Relaxed structures from a DFT study of interstitial H near the interface of ZrO2/SiO2 on Si(001)

They can include metastable forms and reference structures, such as a clean host or a free molecule. Learned potentials proposed many of the starting structures, and made any amorphous part.

A periodic cell (H5O130Si122Zr33, net moment 1 μB), relaxed in r2SCAN:
290
Lattice="10.8885 0 0 0 10.8885 0 1.0815 -0.3679 38.1182" pbc="T T T"
O 2.828 2.757 0.153
O 8.284 8.141 0.209
Si 4.011 3.877 0.295
Si 9.432 9.292 0.283
Si 1.569 1.755 0.426
Si 1.968 7.061 0.397
Si 4.061 9.405 0.413
Si 7.171 6.993 0.505
Si 7.486 1.822 0.579
Si 9.152 3.602 0.61
Si 2.794 0.071 1.616
Si 0.207 8.166 1.556
Si 8.453 0.045 1.726
Si 5.645 2.801 1.66
Si 3.003 5.482 1.731
Si 5.593 8.217 1.737
Si 8.276 5.406 1.803
Si 0.07 2.786 1.855
Si 4.235 1.4 2.977
Si 9.745 6.817 3.005
Si 1.493 9.556 3.004
Si 6.989 9.599 3.039
Si 1.525 4.181 3.07
Si 4.308 6.832 3.132
Si 9.75 1.322 3.2
Si 6.891 4.128 3.165
Si 5.588 0.048 4.383
Si 8.311 2.729 4.445
Si 2.887 2.76 4.373
Si 0.177 5.51 4.44
Si 2.873 8.213 4.389
Si 8.353 8.194 4.361
Si 0.217 -0.027 4.498
Si 5.605 5.494 4.536
Si 1.563 1.402 5.789
Si 6.936 1.385 5.779
Si 4.205 4.106 5.796
Si 9.694 4.117 5.776
Si 1.524 6.868 5.782
Si 7.01 6.873 5.803
Si 9.679 9.524 5.786
Si 4.241 9.569 5.764
Si 8.313 0.02 7.114
Si 5.588 2.753 7.129
Si 11.059 2.755 7.138
Si 2.863 5.492 7.134
Si 8.347 5.483 7.146
Si 5.611 8.221 7.145
Si 11.031 8.179 7.146
Si 2.903 0.044 7.154
Si 4.262 1.409 8.518
Si 9.665 1.387 8.475
Si 1.515 4.144 8.503
Si 6.952 4.118 8.468
Si 4.238 6.833 8.493
Si 9.688 6.83 8.533
Si 1.499 9.555 8.468
Si 6.976 9.579 8.513
Si 11.005 -0.003 9.821
Si 2.909 2.808 9.845
Si 8.296 2.757 9.828
Si 5.607 5.464 9.845
Si 2.854 8.202 9.824
Si 5.637 0.066 9.872
Si 11.036 5.469 9.89
Si 8.312 8.195 9.878
Si 1.506 1.399 11.071
Si 4.25 9.559 11.14
Si 9.632 4.104 11.205
Si 6.937 6.823 11.219
Si 1.497 6.862 11.227
Si 6.966 1.443 11.267
Si 4.284 4.136 11.269
Si 9.649 9.56 11.259
Si 2.913 0.108 12.398
Si 11.001 2.655 12.442
Si 5.544 8.18 12.543
Si 8.266 0.02 12.627
Si 2.901 5.539 12.568
Si 8.296 5.481 12.598
Si 11.037 8.22 12.626
Si 5.644 2.796 12.702
Si 1.534 4.023 13.676
Si 1.616 9.654 13.77
Si 4.24 1.327 13.926
Si 9.716 1.314 13.934
Si 6.818 9.567 13.909
Si 9.697 6.799 13.974
Si 4.143 6.941 14.021
Si 6.989 4.194 14.106
Si 10.968 5.14 15.047
Si 2.604 2.525 15.083
Si 0.509 0.218 15.204
Si 8.718 2.967 15.218
Si 3.225 8.801 15.224
Si 5.057 10.407 15.216
Si 5.779 5.912 15.314
O 1.506 1.443 15.639
O 6.785 7.208 15.596
O 9.943 3.982 15.654
Si 8.381 6.998 15.914
H 0.832 5.781 16.151
O 3.099 3.331 16.409
H 8.396 5.601 16.411
H 5.419 -0.067 16.601
O 8.211 2.206 16.575
O 11.183 10.281 16.613
O 2.452 8.663 16.698
O 5.216 5.511 16.79
O 8.907 7.918 17.159
Si 1.287 9.406 17.575
Si 2.686 3.378 17.976
O 6.563 3.608 17.956
Si 7.934 2.75 18.073
O 1.165 3.95 18.137
Si 5.398 4.705 18.169
O 10.247 5.92 18.174
O 11.247 8.33 18.345
Si 9.882 7.478 18.387
O 9.314 3.493 18.541
O 2.791 1.903 18.602
O 3.912 4.228 18.637
O 2.019 10.303 18.703
Si 10.625 4.456 18.751
O 7.531 1.555 19.061
O 5.991 5.619 19.369
Si 2.151 0.782 19.558
O 9.073 7.703 19.79
O 0.664 1.317 19.964
O 6.754 10.105 20.056
Si 7.63 0.573 20.33
O 10.84 4.643 20.334
O 9.227 0.272 20.5
O 3.032 0.567 20.894
Si 6.433 5.215 20.879
Si 10.491 1.04 21.131
O 7.888 4.57 21.13
Si 9.245 8.003 21.372
Zr 6.032 8.826 21.374
O 5.347 4.162 21.505
O 6.418 6.67 21.609
O 7.171 1.216 21.734
O 10.405 8.992 21.697
O 3.307 5.751 21.759
Zr 9.768 4.455 21.921
O 10.081 2.397 21.984
O 4.186 8.225 21.983
O 2.912 3.135 22.208
O 9.399 6.602 22.223
O 7.893 8.593 22.155
Si 3.951 4.355 22.269
O 1.587 7.671 22.251
O 11.18 0.299 22.404
Si 3.059 7.172 22.477
O 5.404 10.307 22.652
Zr 3.214 1.025 22.82
O 11.348 4.813 23.243
Zr 0.747 9.228 23.232
O 2.644 9.954 23.378
Zr 7.614 6.631 23.452
Zr 6.645 0.856 23.628
O 4.946 1.952 23.683
O 1.685 1.81 23.858
O 3.911 4.568 23.929
O 6.506 4.998 23.949
Zr 10.494 1.534 24.059
O 8.471 1.992 24.119
O 8.901 4.859 24.051
O 3.378 7.184 24.147
O 5.92 7.61 24.173
Zr 4.482 9.198 24.243
Zr 1.907 3.827 24.257
Zr 10.466 6.024 24.849
O 11.511 7.83 24.797
O 10.685 10.597 24.844
O 8.767 7.462 24.905
O 6.294 10.14 24.978
Zr 5.063 5.921 25.115
O 3.775 0.304 25.202
Zr 7.567 3.612 25.171
O 11.034 3.08 25.355
O 1.42 5.463 25.593
O 6.632 1.669 25.66
Zr 4.578 2.198 25.843
O 2.76 3.029 26.022
O 5.633 4.005 26.081
Zr 2.178 7.303 26.159
O 3.762 8.744 26.156
O 6.743 6.261 26.461
O 8.633 9.768 26.642
O 3.796 6.011 26.663
O 9.821 5.995 26.733
Zr 6.837 -0.229 26.88
Zr 8.33 7.59 26.912
Zr 10.552 10.409 26.93
O 1.512 0.782 27.008
O 1.327 9.123 27.023
Zr 3.075 10.458 27.047
O 8.041 3.743 27.076
O 9.961 1.459 27.159
Zr 0.974 2.733 27.265
O 4.758 0.882 27.491
O 6.508 8.828 27.709
Zr 6.536 4.905 28.049
O 10.016 7.962 28.15
O 1.91 6.851 28.214
O 7.313 1.118 28.345
O 10.436 3.925 28.351
O 2.285 3.749 28.473
Zr 8.94 2.476 28.575
O 4.935 3.663 28.619
Zr 3.395 5.457 28.667
O 8.061 6.187 28.705
Zr 10 5.873 28.908
O 5.243 6.387 29.018
O 2.851 9.655 29.026
O 10.648 10.343 29.041
Zr 0.879 8.522 29.15
Zr 5.635 1.861 29.378
O 0.889 1.876 29.536
O 7.33 3.451 29.581
Zr 5.797 8.332 29.563
O 5.439 10.503 29.856
O 3.735 1.501 30.046
O 11.077 6.973 30.298
Zr 2.349 2.955 30.385
O 9.264 1.856 30.489
O 2.876 5.111 30.551
O 7.416 8.214 30.563
Zr 3.615 10.356 30.708
Zr 10.905 0.485 30.787
O 9.57 4.658 30.924
O 4.451 8.48 31.104
O 0.992 9.385 31.068
O 5.86 2.495 31.438
Zr 7.937 3.247 31.599
O 1.964 0.894 31.801
O 1.059 3.683 31.881
Si 7.716 8.411 32.139
Si 10.588 4.516 32.161
O 3.527 3.388 32.252
O 7.074 4.952 32.252
Zr 11.181 7.906 32.348
O 9.18 7.863 32.416
O 9.881 0.059 32.489
O 2.426 7.225 32.463
O 7.45 9.956 32.517
Si 4.846 2.602 32.709
Zr 2.533 5.188 32.67
O 7.822 1.706 32.843
O 11.233 5.838 32.815
O 3.195 9.853 32.911
O 6.517 7.592 32.959
Si 8.407 0.237 33.132
O 4.27 1.125 33.096
Si 2.751 0.497 33.19
O 4.738 5.943 33.178
Zr 4.083 7.978 33.192
O 9.757 3.619 33.272
Si 6.384 5.942 33.292
O 5.448 3.325 34.043
O 11.199 8.746 34.151
O 1.915 0.799 34.503
O 2.41 5.212 34.635
O 7.196 5.828 34.7
O 8.254 0.065 34.755
Si 9.976 3.454 34.928
O 3.402 7.617 35.042
O 11.5 2.9 35.267
O 9.245 7.481 35.439
O 8.78 2.521 35.451
O 3.478 2.555 35.519
O 9.638 4.926 35.495
Si 1.946 1.972 35.632
Si 5.106 2.809 35.568
Si 10.737 8.159 35.574
O 6.188 1.58 35.719
Si 8.482 6.069 35.672
Si 2.414 6.461 35.66
Si 7.801 1.253 35.754
O 11.801 7 35.948
O 5.425 3.82 36.81
O 10.781 9.248 36.807
O 1.847 1.279 37.093
O 2.833 5.88 37.12
O 7.844 6.009 37.164
O 8.14 0.794 37.255
H 5.784 9.605 37.315
H 10.722 3.655 37.4
O 4.054 7.902 38.064

A periodic cell (H5O130Si122Zr33, charge -1), relaxed in r2SCAN:
290
Lattice="10.8885 0 0 0 10.8885 0 1.0815 -0.3679 38.1182" pbc="T T T"
O 2.875 2.725 0.176
O 8.334 8.11 0.23
Si 4.054 3.852 0.298
Si 9.477 9.266 0.281
Si 1.61 1.729 0.433
Si 2.018 7.038 0.388
Si 4.12 9.379 0.432
Si 7.215 6.967 0.512
Si 7.53 1.793 0.578
Si 9.203 3.574 0.621
Si 2.845 0.045 1.628
Si 0.261 8.143 1.556
Si 8.502 0.018 1.731
Si 5.695 2.777 1.666
Si 3.048 5.458 1.735
Si 8.325 5.379 1.811
Si 5.65 8.191 1.762
Si 0.12 2.758 1.872
Si 4.292 1.372 2.989
Si 9.803 6.789 3.011
Si 1.549 9.524 3.014
Si 1.581 4.152 3.086
Si 4.359 6.798 3.145
Si 7.053 9.569 3.063
Si 9.802 1.289 3.212
Si 6.946 4.097 3.175
Si 5.648 0.022 4.401
Si 2.948 2.732 4.391
Si 2.93 8.183 4.404
Si 8.423 8.161 4.384
Si 8.368 2.7 4.459
Si 0.233 5.484 4.456
Si 0.276 10.83 4.51
Si 5.664 5.461 4.55
Si 1.626 1.365 5.805
Si 7 1.355 5.801
Si 4.269 4.074 5.819
Si 9.754 4.085 5.793
Si 1.587 6.838 5.801
Si 7.077 6.83 5.821
Si 4.305 9.536 5.781
Si 9.754 9.491 5.812
Si 8.381 -0.012 7.134
Si 2.97 0.011 7.178
Si 0.234 2.721 7.151
Si 5.655 2.723 7.157
Si 8.412 5.442 7.181
Si 2.928 5.464 7.154
Si 0.223 8.151 7.182
Si 5.681 8.183 7.157
Si 4.334 1.372 8.543
Si 9.736 1.353 8.496
Si 1.581 4.107 8.514
Si 7.018 4.075 8.517
Si 4.315 6.8 8.513
Si 1.589 9.521 8.517
Si 7.048 9.536 8.528
Si 9.763 6.798 8.557
Si 11.076 -0.031 9.85
Si 5.713 0.017 9.89
Si 8.365 2.699 9.872
Si 2.977 2.777 9.86
Si 5.669 5.437 9.885
Si 11.115 5.433 9.908
Si 2.97 8.173 9.876
Si 8.386 8.162 9.904
Si 1.584 1.37 11.093
Si 9.697 4.076 11.221
Si 1.606 6.811 11.238
Si 4.373 9.527 11.219
Si 7.044 1.353 11.31
Si 4.341 4.096 11.301
Si 7.009 6.8 11.256
Si 9.726 9.524 11.288
Si 2.988 0.078 12.425
Si 11.08 2.646 12.448
Si 8.352 5.439 12.619
Si 2.987 5.509 12.629
Si 11.131 8.162 12.602
Si 8.346 -0.05 12.713
Si 5.7 2.722 12.694
Si 5.697 8.173 12.656
Si 1.548 4.032 13.724
Si 1.694 9.595 13.767
Si 9.807 1.309 13.937
Si 4.298 1.302 13.961
Si 9.754 6.805 13.958
Si 7.029 4.099 14.093
Si 4.274 6.911 14.078
Si 7.018 9.476 14.178
Si 2.638 2.513 15.089
Si 10.962 5.171 15.096
Si 0.575 0.171 15.178
Si 8.761 2.929 15.232
Si 3.299 8.767 15.252
Si 5.115 10.394 15.274
Si 5.862 5.764 15.363
Si 8.263 7.846 15.482
O 1.58 1.383 15.617
O 9.875 4.062 15.687
O 7.09 6.756 15.773
H 0.879 5.796 16.166
O 3.052 3.339 16.42
O 8.272 2.117 16.564
O 11.208 10.237 16.571
H 5.396 -0.06 16.671
O 2.497 8.652 16.702
O 5.109 5.462 16.771
O 8.937 8.122 16.952
Si 1.296 9.365 17.559
O 6.47 3.515 17.689
Si 7.866 2.742 18.014
Si 2.589 3.39 17.977
O 10.056 5.937 17.963
O 1.073 4.004 18.089
Si 5.343 4.604 18.122
Si 9.8 7.519 18.206
O 11.241 8.251 18.241
O 9.207 3.543 18.486
O 2.643 1.902 18.573
O 3.852 4.183 18.643
Si 10.504 4.531 18.658
O 1.962 10.278 18.704
O 7.433 1.652 19.09
O 6.065 5.375 19.329
H 5.317 8.017 19.437
Si 2.044 0.773 19.55
O 9.016 7.745 19.621
O 11.43 1.274 19.922
O 6.613 10.259 20.097
O 10.72 4.782 20.226
Si 7.511 0.673 20.372
O 9.1 0.329 20.517
O 2.907 0.596 20.89
Si 6.385 5.107 20.887
Si 10.391 1.057 21.123
Zr 5.873 8.696 21.057
O 7.84 4.496 21.201
Si 9.165 8.014 21.226
O 5.273 4.086 21.51
O 6.3 6.58 21.563
O 10.338 8.979 21.601
O 3.32 5.796 21.743
O 7.084 1.355 21.762
Zr 9.75 4.499 21.884
O 7.768 8.535 21.943
O 10.068 2.446 21.956
O 9.331 6.618 22.097
O 4.163 8.304 22.108
O 2.835 3.17 22.222
O 1.566 7.703 22.21
Si 3.897 4.372 22.277
O 11.038 0.293 22.399
Si 3.028 7.197 22.488
O 5.054 10.598 22.689
Zr 3.222 1.004 22.814
O 11.326 4.852 23.215
Zr 0.659 9.23 23.182
Zr 7.557 6.672 23.353
O 2.512 9.992 23.43
Zr 6.496 0.917 23.607
O 4.869 2.113 23.76
O 1.623 1.805 23.855
O 3.846 4.619 23.928
O 6.473 5.033 23.929
Zr 10.442 1.547 24.045
O 8.869 4.892 23.994
O 8.427 2.036 24.118
Zr 1.862 3.815 24.231
O 3.318 7.189 24.152
O 5.889 7.616 24.174
Zr 4.463 9.234 24.168
Zr 10.425 6.027 24.827
O 11.454 7.836 24.761
O 10.619 10.606 24.837
O 8.715 7.465 24.856
O 6.302 10.136 24.89
Zr 7.542 3.641 25.126
Zr 5.033 5.953 25.094
O 3.768 0.352 25.212
O 10.977 3.118 25.345
O 1.373 5.482 25.587
O 6.583 1.674 25.664
Zr 4.54 2.25 25.879
O 2.704 3.057 26.021
O 5.613 4.044 26.07
Zr 2.142 7.323 26.11
O 3.72 8.771 26.107
O 6.701 6.286 26.473
O 8.592 9.769 26.63
O 3.762 6.035 26.654
O 9.756 5.999 26.71
Zr 6.794 -0.213 26.811
Zr 8.289 7.595 26.863
Zr 10.516 10.414 26.897
O 1.473 0.795 26.998
O 1.287 9.131 27
Zr 3.048 10.468 27.003
O 9.931 1.467 27.143
O 8.002 3.743 27.055
Zr 0.932 2.747 27.233
O 4.734 0.868 27.506
O 6.45 8.852 27.684
Zr 6.496 4.902 28.021
O 9.984 7.962 28.128
O 1.869 6.86 28.197
O 7.287 1.098 28.323
O 10.392 3.928 28.343
Zr 8.893 2.477 28.54
O 2.238 3.768 28.47
O 4.901 3.627 28.575
Zr 3.346 5.477 28.633
O 8.024 6.18 28.703
Zr 9.958 5.884 28.878
O 5.204 6.383 29.012
O 2.83 9.646 28.999
O 10.619 10.346 29.032
Zr 0.848 8.527 29.119
Zr 5.61 1.833 29.357
O 0.874 1.881 29.545
Zr 5.775 8.332 29.532
O 7.291 3.441 29.57
O 5.408 10.497 29.871
O 3.71 1.492 30.052
O 11.04 6.984 30.288
Zr 2.342 2.961 30.368
O 9.234 1.852 30.468
O 2.875 5.115 30.545
O 7.391 8.226 30.55
Zr 3.572 10.343 30.686
Zr 10.883 0.49 30.762
O 9.548 4.644 30.939
O 0.995 9.385 31.049
O 4.43 8.468 31.093
O 5.847 2.48 31.438
Zr 7.919 3.235 31.571
O 1.949 0.887 31.811
O 1.056 3.687 31.872
Si 7.703 8.421 32.12
Si 10.579 4.51 32.161
O 3.522 3.388 32.255
O 7.076 4.942 32.265
Zr 11.17 7.905 32.314
O 9.169 7.881 32.406
O 9.874 0.056 32.481
O 2.415 7.223 32.458
O 7.435 9.963 32.515
Zr 2.523 5.186 32.647
Si 4.838 2.596 32.707
O 11.222 5.838 32.807
O 7.825 1.713 32.853
O 3.193 9.849 32.914
O 6.517 7.593 32.954
Si 8.403 0.239 33.122
O 4.259 1.13 33.123
Si 2.746 0.491 33.188
O 4.743 5.941 33.179
Zr 4.082 7.975 33.162
O 9.781 3.606 33.291
Si 6.388 5.944 33.29
O 5.45 3.314 34.047
O 11.208 8.725 34.143
O 1.924 0.789 34.517
O 2.415 5.204 34.626
O 7.204 5.834 34.705
O 8.264 0.058 34.751
Si 9.995 3.445 34.936
O 3.413 7.617 35.036
O 11.517 2.891 35.299
O 3.494 2.546 35.548
O 8.806 2.508 35.475
O 9.648 4.912 35.515
O 9.262 7.47 35.455
Si 1.964 1.959 35.643
Si 5.122 2.797 35.567
Si 2.436 6.454 35.644
Si 10.759 8.141 35.565
O 6.21 1.573 35.733
Si 8.494 6.06 35.673
Si 7.822 1.242 35.755
O 11.823 6.988 35.962
O 5.451 3.804 36.818
O 10.806 9.23 36.809
O 1.877 1.261 37.111
O 2.871 5.875 37.108
O 7.863 6 37.175
O 8.166 0.772 37.259
H 5.853 9.582 37.341
H 10.782 3.636 37.419
O 4.121 7.873 38.08

A periodic cell (H5O130Si122Zr33, charge +1), relaxed in r2SCAN:
290
Lattice="10.8885 0 0 0 10.8885 0 1.0815 -0.3679 38.1182" pbc="T T T"
O 2.841 2.723 0.152
O 8.302 8.108 0.219
Si 4.023 3.845 0.304
Si 9.445 9.263 0.301
Si 1.579 1.726 0.426
Si 1.985 7.034 0.406
Si 4.082 9.373 0.44
Si 7.186 6.964 0.518
Si 7.499 1.791 0.587
Si 9.166 3.57 0.627
Si 2.804 0.04 1.632
Si 0.223 8.133 1.573
Si 8.46 0.012 1.743
Si 5.657 2.765 1.673
Si 3.012 5.447 1.745
Si 8.288 5.374 1.82
Si 5.611 8.182 1.766
Si 0.086 2.751 1.87
Si 4.249 1.364 2.996
Si 9.761 6.782 3.026
Si 1.509 9.521 3.025
Si 1.54 4.144 3.095
Si 7.008 9.562 3.073
Si 9.764 1.287 3.218
Si 6.905 4.09 3.181
Si 4.321 6.792 3.155
Si 5.601 0.014 4.411
Si 2.905 2.721 4.4
Si 2.887 8.176 4.415
Si 8.376 8.153 4.396
Si 8.325 2.694 4.468
Si 0.189 5.475 4.469
Si 0.231 10.823 4.52
Si 5.621 5.45 4.56
Si 6.954 1.349 5.81
Si 1.58 1.358 5.816
Si 4.226 4.062 5.828
Si 9.704 4.079 5.808
Si 1.54 6.832 5.815
Si 7.03 6.822 5.833
Si 4.256 9.529 5.795
Si 9.705 9.486 5.823
Si 8.329 -0.021 7.146
Si 2.919 0.002 7.194
Si 5.611 2.714 7.172
Si 11.073 2.712 7.162
Si 2.881 5.449 7.161
Si 8.361 5.438 7.199
Si 11.058 8.147 7.196
Si 5.63 8.172 7.168
Si 9.683 1.347 8.506
Si 1.529 4.1 8.526
Si 6.966 4.072 8.539
Si 4.262 6.784 8.521
Si 1.531 9.516 8.536
Si 6.995 9.525 8.539
Si 4.283 1.364 8.558
Si 9.71 6.796 8.578
Si 5.655 -0.001 9.901
Si 11.014 -0.032 9.871
Si 8.325 2.7 9.887
Si 2.921 2.77 9.872
Si 5.61 5.431 9.911
Si 11.068 5.432 9.924
Si 2.903 8.142 9.878
Si 8.326 8.156 9.928
Si 1.526 1.37 11.112
Si 9.663 4.077 11.244
Si 4.305 9.484 11.207
Si 6.994 1.347 11.3
Si 4.261 4.1 11.323
Si 1.545 6.803 11.277
Si 6.953 6.79 11.289
Si 9.668 9.518 11.313
Si 2.908 0.017 12.401
Si 11.056 2.67 12.49
Si 8.32 5.439 12.645
Si 11.065 8.153 12.641
Si 8.288 -0.039 12.721
Si 5.634 2.706 12.665
Si 2.914 5.506 12.693
Si 5.606 8.151 12.678
Si 1.488 4.046 13.848
Si 1.62 9.589 13.814
Si 4.233 1.247 13.876
Si 9.761 1.328 13.939
Si 9.692 6.819 14.029
Si 6.961 4.078 14.059
Si 4.196 6.908 14.157
Si 6.913 9.499 14.151
Si 2.637 2.436 15.056
Si 0.506 0.194 15.205
Si 8.666 2.919 15.219
Si 10.854 5.161 15.216
Si 3.214 8.792 15.331
Si 5.035 10.41 15.279
Si 5.834 5.723 15.355
Si 8.125 7.915 15.461
O 1.54 1.381 15.678
O 9.692 4.1 15.79
O 7.028 6.75 15.799
O 3.344 3.078 16.387
H 0.651 5.716 16.413
O 8.222 2.035 16.539
O 11.089 10.288 16.619
H 5.335 0.012 16.657
O 5.204 5.254 16.791
O 2.414 8.751 16.818
O 8.685 8.333 16.962
H 9.187 5.541 17.36
Si 1.097 9.334 17.589
Si 3.031 2.985 17.949
O 7.025 3.775 17.968
Si 8.088 2.565 18.054
O 11.036 8.145 18.13
O 1.496 3.522 18.222
Si 5.611 4.545 18.169
O 9.396 6.027 18.163
Si 9.491 7.644 18.2
O 2.967 1.469 18.513
O 9.632 2.906 18.541
O 4.288 3.713 18.663
O 1.556 10.192 18.914
O 7.394 1.506 19.035
Si 11.095 3.233 19.137
O 5.95 5.571 19.365
Si 2.107 0.649 19.58
O 8.88 8.016 19.68
O 0.647 1.659 19.914
O 6.736 10.078 20.047
Si 7.609 0.541 20.306
O 10.97 4.336 20.267
O 9.258 0.362 20.353
Si 6.451 5.215 20.865
O 2.843 0.504 20.97
Si 10.416 1.133 21.143
O 7.911 4.562 21.077
Si 9.178 8.116 21.267
Zr 6.004 8.829 21.389
O 5.378 4.179 21.538
O 6.444 6.692 21.555
O 10.383 9.038 21.636
O 7.236 1.148 21.742
O 3.302 5.748 21.744
Zr 9.803 4.573 21.842
O 4.15 8.235 21.925
O 10.007 2.464 21.988
O 9.355 6.654 22.015
O 2.939 3.128 22.198
O 1.562 7.674 22.22
O 7.877 8.658 22.169
O 11.166 0.356 22.32
Si 3.966 4.362 22.269
Si 3.038 7.177 22.447
O 5.337 10.352 22.641
Zr 3.211 1.03 22.898
O 11.37 4.867 23.19
Zr 0.715 9.229 23.195
Zr 7.639 6.677 23.403
O 2.601 9.948 23.389
Zr 6.631 0.859 23.639
O 4.961 1.993 23.682
O 1.658 1.838 23.847
O 3.911 4.594 23.922
O 6.53 5.052 23.918
O 8.926 4.895 23.951
Zr 10.471 1.576 24.065
O 8.457 2.006 24.113
O 3.374 7.208 24.115
O 5.92 7.65 24.096
Zr 1.907 3.861 24.241
Zr 4.461 9.216 24.227
O 11.502 7.832 24.762
O 10.666 10.621 24.789
Zr 10.466 6.019 24.86
O 8.785 7.467 24.867
O 6.272 10.155 24.969
O 3.752 0.354 25.143
Zr 7.569 3.64 25.13
Zr 5.076 5.958 25.083
O 11.012 3.143 25.327
O 1.432 5.48 25.579
O 6.631 1.688 25.657
Zr 4.589 2.236 25.859
O 2.754 3.048 25.994
O 5.644 4.039 26.028
Zr 2.182 7.328 26.134
O 3.763 8.779 26.136
O 6.743 6.292 26.429
O 3.807 6.042 26.629
O 8.629 9.782 26.608
O 9.812 5.999 26.723
Zr 6.827 -0.223 26.878
Zr 8.329 7.608 26.897
Zr 10.544 10.433 26.902
O 1.499 0.808 26.956
O 8.044 3.765 27.032
O 1.316 9.142 26.987
Zr 3.057 10.484 27.028
O 9.955 1.486 27.11
Zr 0.97 2.759 27.256
O 4.753 0.871 27.459
O 6.524 8.829 27.696
Zr 6.535 4.917 28.015
O 10.007 7.967 28.136
O 1.927 6.885 28.188
O 7.314 1.128 28.326
O 10.429 3.942 28.335
O 2.287 3.769 28.448
O 4.944 3.642 28.54
Zr 8.934 2.489 28.551
Zr 3.391 5.479 28.643
O 8.047 6.209 28.681
Zr 9.983 5.884 28.917
O 5.246 6.383 28.991
O 2.829 9.699 28.998
O 10.641 10.364 29.001
Zr 0.868 8.538 29.131
Zr 5.64 1.873 29.371
O 0.898 1.89 29.495
O 7.333 3.473 29.552
Zr 5.806 8.33 29.556
O 5.443 10.509 29.826
O 3.742 1.517 30.023
O 11.084 6.981 30.275
Zr 2.351 2.97 30.369
O 9.271 1.876 30.456
O 2.898 5.116 30.525
O 7.419 8.214 30.559
Zr 3.622 10.368 30.687
Zr 10.907 0.5 30.763
O 9.57 4.68 30.914
O 0.973 9.399 31.042
O 4.447 8.488 31.073
O 5.86 2.518 31.418
Zr 7.94 3.265 31.588
O 1.963 0.91 31.773
O 1.061 3.703 31.852
Si 7.722 8.419 32.136
O 3.528 3.397 32.237
Si 10.591 4.533 32.152
O 7.078 4.963 32.248
O 2.432 7.237 32.447
O 9.188 7.871 32.403
Zr 11.186 7.925 32.352
O 9.885 0.076 32.459
O 7.458 9.967 32.499
Si 4.848 2.612 32.698
Zr 2.541 5.201 32.662
O 7.828 1.716 32.812
O 11.241 5.853 32.801
O 3.188 9.862 32.879
O 6.521 7.604 32.955
Si 8.414 0.25 33.115
O 4.273 1.127 33.057
Si 2.75 0.508 33.166
O 4.742 5.955 33.165
Zr 4.084 7.989 33.19
O 9.767 3.628 33.259
Si 6.39 5.952 33.293
O 5.45 3.322 34.037
O 11.197 8.75 34.154
O 1.921 0.805 34.483
O 2.422 5.217 34.62
O 8.269 0.075 34.735
O 7.2 5.834 34.699
Si 9.986 3.456 34.922
O 3.407 7.619 35.03
O 11.51 2.9 35.26
O 8.788 2.522 35.435
O 9.249 7.479 35.44
O 3.488 2.546 35.51
O 9.646 4.927 35.486
Si 1.955 1.966 35.629
Si 5.116 2.8 35.567
Si 10.74 8.154 35.582
O 6.202 1.573 35.704
Si 8.488 6.066 35.677
Si 2.424 6.459 35.659
Si 7.816 1.252 35.75
O 11.809 6.994 35.934
O 5.434 3.799 36.818
O 10.791 9.23 36.824
O 1.859 1.266 37.086
O 2.845 5.875 37.113
O 8.16 0.788 37.247
O 7.854 5.993 37.17
H 5.813 9.576 37.347
H 10.729 3.62 37.412
O 4.08 7.87 38.08
